Relaxed structures: P4/mmm PdHg(101) on R-3c InF3(01-12)

4 cells of PdHg(101) on 2 of InF3(01-12), with [1-1-1] along [01-1-1]; the film is strained by +3.2% and −3.8% in the plane and +0.8% along its normal. The learned potential PET-MAD placed the film on the substrate, for up to three pairs of terminations. DFT then relaxed up to 6 Å on each side of the interface, with the rest of the substrate held and the rest of the film rigid, and the same atoms of each slab alone.

The interface (60 F, 20 Hg, 20 In and 20 Pd atoms), relaxed in r2SCAN+rVV10:
120
Lattice="0 5.7461 0 -10.1654 0 0 0 0 44.8" pbc="T T F"
F -8.516 5.462 7.147
F -3.433 5.462 7.147
F -6.616 3.515 8.319
F -1.533 3.515 8.319
F -5.899 0.676 8.408
F -0.817 0.676 8.408
In -7.623 5.303 8.871
In -2.54 5.303 8.871
In -5.114 2.406 9.119
In -0.031 2.406 9.119
F -8.46 1.412 9.527
F -3.377 1.412 9.527
F -9.242 4.131 9.598
F -4.16 4.131 9.598
F -6.916 5.039 10.838
F -1.833 5.039 10.838
F -5.972 2.148 10.963
F -0.889 2.148 10.963
F -9.293 0.093 12.197
F -4.21 0.093 12.197
F -8.513 2.967 12.201
F -3.43 2.967 12.201
In -5.083 1.875 12.802
In 0 1.875 12.802
In -7.624 4.748 12.802
In -2.541 4.748 12.802
F -6.756 0.795 13.402
F -1.673 0.795 13.402
F -5.951 3.668 13.402
F -0.868 3.668 13.402
F -9.36 1.563 14.694
F -4.277 1.563 14.694
F -8.43 4.436 14.694
F -3.347 4.436 14.694
F -6.756 2.33 15.987
F -1.673 2.33 15.987
F -5.951 5.204 15.987
F -0.868 5.204 15.987
In -5.083 1.25 16.587
In 0 1.25 16.587
In -7.624 4.123 16.587
In -2.541 4.123 16.587
F -8.492 0.17 17.186
F -3.409 0.17 17.186
F -9.297 3.043 17.186
F -4.215 3.043 17.186
F -5.888 0.938 18.479
F -0.806 0.938 18.479
F -6.819 3.811 18.479
F -1.736 3.811 18.479
F -8.492 1.705 19.771
F -3.409 1.705 19.771
F -9.297 4.579 19.771
F -4.215 4.579 19.771
In -7.623 3.501 20.329
In -2.536 3.498 20.321
In -10.149 0.618 20.448
In -5.079 0.623 20.384
F -6.778 5.304 20.919
F -1.685 5.281 20.93
F -5.988 2.405 20.972
F -0.911 2.404 20.995
F -8.554 3.245 22.156
F -3.453 3.267 22.158
F -4.374 0.406 22.328
F -9.545 0.358 22.439
F -6.015 4.139 23.401
F -1.746 1.064 23.476
F -6.845 1.171 23.532
F -0.908 4.077 23.704
In -2.582 2.898 23.955
In -7.672 3.028 23.978
In -5.2 0.106 24.239
In -0.134 0.137 24.49
F -4.259 1.913 24.703
F -3.507 4.659 24.718
F -9.305 2.01 24.76
F -8.464 4.806 24.77
F -1.804 2.331 25.767
F -6.663 2.864 25.752
Hg -5.768 0.541 27.165
Pd -0.651 0.498 27.266
Hg -8.381 1.907 27.44
Hg -0.527 3.548 27.43
Hg -3.15 4.884 27.386
Pd -8.248 4.911 27.521
Pd -3.25 2 27.604
Pd -5.624 3.582 27.638
Pd -7.214 0.844 29.777
Hg -2.141 0.842 29.796
Hg -4.738 2.234 29.83
Pd -9.806 2.318 29.826
Hg -7.279 3.704 29.821
Pd -2.177 3.726 29.803
Hg -9.793 5.204 29.806
Pd -4.697 5.157 29.8
Hg -8.809 1.068 32.158
Pd -3.727 1.068 32.158
Pd -6.268 2.504 32.158
Hg -1.185 2.504 32.158
Pd -8.809 3.941 32.158
Hg -3.727 3.941 32.158
Hg -6.268 5.377 32.158
Pd -1.185 5.377 32.158
Hg -5.256 1.32 34.502
Pd -0.193 1.296 34.523
Pd -2.735 2.733 34.523
Hg -7.797 2.757 34.502
Pd -5.276 4.169 34.523
Hg -0.173 4.194 34.502
Pd -7.817 5.606 34.523
Hg -2.715 5.63 34.502
Pd -4.259 0.12 36.783
Pd -6.8 1.556 36.783
Pd -9.341 2.993 36.783
Pd -1.717 4.429 36.783
Hg -9.322 0.149 37.038
Hg -1.698 1.586 37.038
Hg -4.239 3.022 37.038
Hg -6.78 4.459 37.038

The strained slab of P4/mmm PdHg(101) alone (20 Hg and 20 Pd atoms), relaxed in r2SCAN+rVV10:
40
Lattice="0 5.7461 0 -10.1654 0 0 0 0 23.04" pbc="T T F"
Hg -6.135 1.016 6.67
Hg -8.677 2.451 6.67
Hg -1.053 3.889 6.67
Hg -3.594 5.325 6.67
Pd -1.026 1.047 6.932
Pd -3.568 2.484 6.932
Pd -6.11 3.92 6.932
Pd -8.652 5.355 6.932
Pd -7.67 1.243 9.165
Hg -2.609 1.22 9.183
Hg -5.15 2.657 9.183
Pd -0.045 2.68 9.165
Hg -7.691 4.093 9.183
Pd -2.587 4.116 9.165
Hg -0.067 5.53 9.183
Pd -5.128 5.553 9.165
Hg -6.681 0.029 11.521
Pd -1.598 0.029 11.521
Hg -9.222 1.466 11.521
Pd -4.14 1.466 11.521
Pd -6.681 2.902 11.521
Hg -1.598 2.902 11.521
Pd -9.222 4.339 11.521
Hg -4.14 4.339 11.521
Pd -8.23 0.258 13.886
Hg -3.128 0.282 13.864
Hg -5.669 1.719 13.864
Pd -0.607 1.694 13.886
Pd -3.148 3.131 13.886
Hg -8.21 3.155 13.864
Pd -5.689 4.568 13.886
Hg -0.586 4.592 13.864
Pd -4.672 0.518 16.145
Pd -7.213 1.954 16.145
Pd -9.754 3.391 16.145
Pd -2.13 4.827 16.145
Hg -9.735 0.547 16.4
Hg -2.111 1.984 16.4
Hg -4.652 3.42 16.4
Hg -7.193 4.857 16.4
